Relaxed structures from a DFT study of Ca on Al's site at the intrinsic stacking fault on (111) in AlP (F-43m)

They can include metastable forms, forms that only their symmetry keeps from distorting, and reference structures, such as a clean host or a free molecule. Many lattices were held, and may come from another functional. Learned potentials proposed many of the starting structures, and made any amorphous part.

A periodic cell with the fault and a point defect at one site (95 Al, 1 Ca and 96 P atoms, charge -1), relaxed in r2SCAN:
192
Lattice="11.6084 -6.7021 0 0 13.4042 0 0 0 25.2968" pbc="T T T"
Ca 0.001 0.002 0.029
P 5.804 -3.351 2.357
P 9.679 -3.352 2.355
P 3.866 -0.003 2.355
P 7.739 0.001 2.366
P 1.93 3.35 2.355
P 5.804 3.352 2.358
P 9.672 3.357 2.355
P -0.001 6.702 2.358
P 3.869 6.702 2.366
P 7.743 6.698 2.355
P 1.936 10.059 2.355
P 0.001 0 2.707
Al 7.744 -4.471 3.137
Al 5.8 -1.116 3.143
Al 9.674 -1.122 3.144
Al 3.865 2.232 3.138
Al 7.742 2.238 3.144
Al 1.933 5.58 3.144
Al 5.809 5.588 3.144
Al 0 8.942 3.138
Al 3.866 8.94 3.143
Al 1.952 -1.126 3.216
Al 0 2.253 3.216
Al 9.658 5.576 3.215
P 7.743 -4.47 5.515
P 5.809 -1.122 5.522
P 9.677 -1.111 5.523
P 3.867 2.232 5.516
P 7.733 2.233 5.522
P 1.932 5.591 5.522
P 5.801 5.579 5.523
P 0 8.939 5.517
P 3.876 8.935 5.522
P 1.972 -1.138 5.582
P 0.001 2.276 5.582
P 9.638 5.563 5.581
Al 9.676 -5.587 6.311
Al 3.894 -2.248 6.343
Al 7.745 -2.236 6.301
Al 1.934 1.116 6.312
Al 5.801 1.112 6.302
Al 9.672 1.123 6.303
Al 0 4.496 6.344
Al 3.864 4.467 6.303
Al 7.715 4.454 6.344
Al 1.937 7.825 6.302
Al 5.809 7.815 6.302
Al 0.001 11.172 6.312
P 9.672 -5.584 8.684
P 3.884 -2.242 8.707
P 7.742 -2.235 8.676
P 1.938 1.118 8.685
P 5.803 1.115 8.677
P 9.673 1.12 8.677
P 0.001 4.484 8.707
P 3.867 4.467 8.677
P 7.725 4.46 8.707
P 1.936 7.822 8.677
P 5.807 7.817 8.676
P 0 11.167 8.685
Al 5.817 -3.358 9.482
Al 9.674 -3.35 9.474
Al 0.001 0 9.471
Al 3.871 -0.001 9.475
Al 7.739 0 9.468
Al 5.793 3.344 9.484
Al 1.935 3.352 9.475
Al 9.673 3.35 9.475
Al 0 6.716 9.483
Al 3.87 6.702 9.468
Al 7.738 6.701 9.475
Al 1.937 10.052 9.475
P 9.672 -3.351 11.849
P 0 0 11.847
P 3.87 0.002 11.85
P 7.739 0 11.846
P 3.87 6.702 11.846
P 7.739 6.704 11.849
P 1.934 10.052 11.85
P 5.81 -3.354 11.856
P 5.799 3.348 11.857
P 1.937 3.351 11.85
P 9.675 3.35 11.85
P 0 6.709 11.857
Al 9.675 -5.585 12.642
Al 3.87 -2.234 12.634
Al 7.741 -2.232 12.645
Al 1.934 1.117 12.642
Al 5.805 1.114 12.645
Al 9.671 1.118 12.646
Al 0 4.468 12.634
Al 3.867 4.471 12.646
Al 7.739 4.469 12.635
Al 1.938 7.82 12.645
Al 5.804 7.817 12.645
Al 0 11.171 12.642
P 9.674 -5.584 15.015
P 3.865 -2.23 15.005
P 7.739 -2.231 15.017
P 1.934 1.118 15.015
P 5.805 1.117 15.018
P 9.672 1.117 15.018
P 0 4.464 15.005
P 3.87 4.471 15.018
P 7.743 4.472 15.005
P 1.936 7.82 15.018
P 5.803 7.82 15.017
P 0 11.172 15.015
Al 5.796 -3.345 15.794
Al 9.675 -3.35 15.802
Al 0 0.001 15.809
Al 3.869 0 15.803
Al 7.739 0.001 15.812
Al 1.933 3.352 15.803
Al 5.812 3.357 15.794
Al 9.673 3.353 15.803
Al 0 6.694 15.794
Al 3.869 6.704 15.812
Al 7.739 6.702 15.802
Al 1.935 10.056 15.803
P 9.672 -3.352 18.164
P 5.786 -3.339 18.152
P 0 0.001 18.172
P 3.867 0.004 18.165
P 7.738 0.002 18.177
P 1.936 3.351 18.165
P 5.822 3.363 18.153
P 9.676 3.353 18.165
P -0.001 6.683 18.153
P 3.869 6.704 18.177
P 7.74 6.706 18.164
P 1.931 10.055 18.165
Al 7.718 -4.455 18.933
Al 3.889 2.248 18.933
Al 0 8.915 18.933
Al 1.935 -1.116 18.969
Al 5.798 -1.111 18.965
Al 9.672 -1.122 18.965
Al 0 2.236 18.968
Al 7.744 2.239 18.966
Al 1.935 5.58 18.966
Al 5.809 5.591 18.965
Al 9.673 5.587 18.968
Al 3.863 8.941 18.965
P 7.704 -4.447 21.278
P 1.929 -1.112 21.33
P 5.796 -1.108 21.331
P 9.671 -1.125 21.331
P 0 2.229 21.33
P 7.748 2.24 21.332
P 3.904 2.256 21.278
P 1.935 5.576 21.332
P 5.811 5.593 21.331
P 9.679 5.589 21.329
P -0.001 8.898 21.279
P 3.859 8.941 21.331
Al 9.628 -5.558 22.088
Al 3.86 -2.227 22.129
Al 7.727 -2.232 22.122
Al 11.607 -2.244 22.129
Al 1.98 1.145 22.088
Al 5.81 1.128 22.122
Al 9.677 1.109 22.122
Al 3.879 4.471 22.122
Al 7.748 4.476 22.129
Al 1.93 7.811 22.122
Al 5.797 7.83 22.122
Al 0 11.12 22.089
P 9.439 -5.449 24.388
P 2.171 1.253 24.388
P 0 10.9 24.388
P 3.856 -2.226 24.498
P 7.701 -2.199 24.492
P 5.852 1.135 24.493
P 9.662 1.069 24.492
P -0.001 4.454 24.499
P 3.906 4.503 24.492
P 7.752 4.477 24.498
P 1.944 7.77 24.492
P 5.756 7.835 24.492
Al 5.79 -3.342 25.277
Al 9.627 -3.32 25.265
Al 3.919 0.026 25.264
Al 7.738 0.001 25.286
Al 11.607 -0.016 25.278
Al 9.67 3.297 25.264
Al 1.98 3.382 25.265
Al 5.818 3.361 25.278
Al 3.869 6.704 25.286
Al 7.69 6.728 25.265
Al 1.938 9.999 25.265
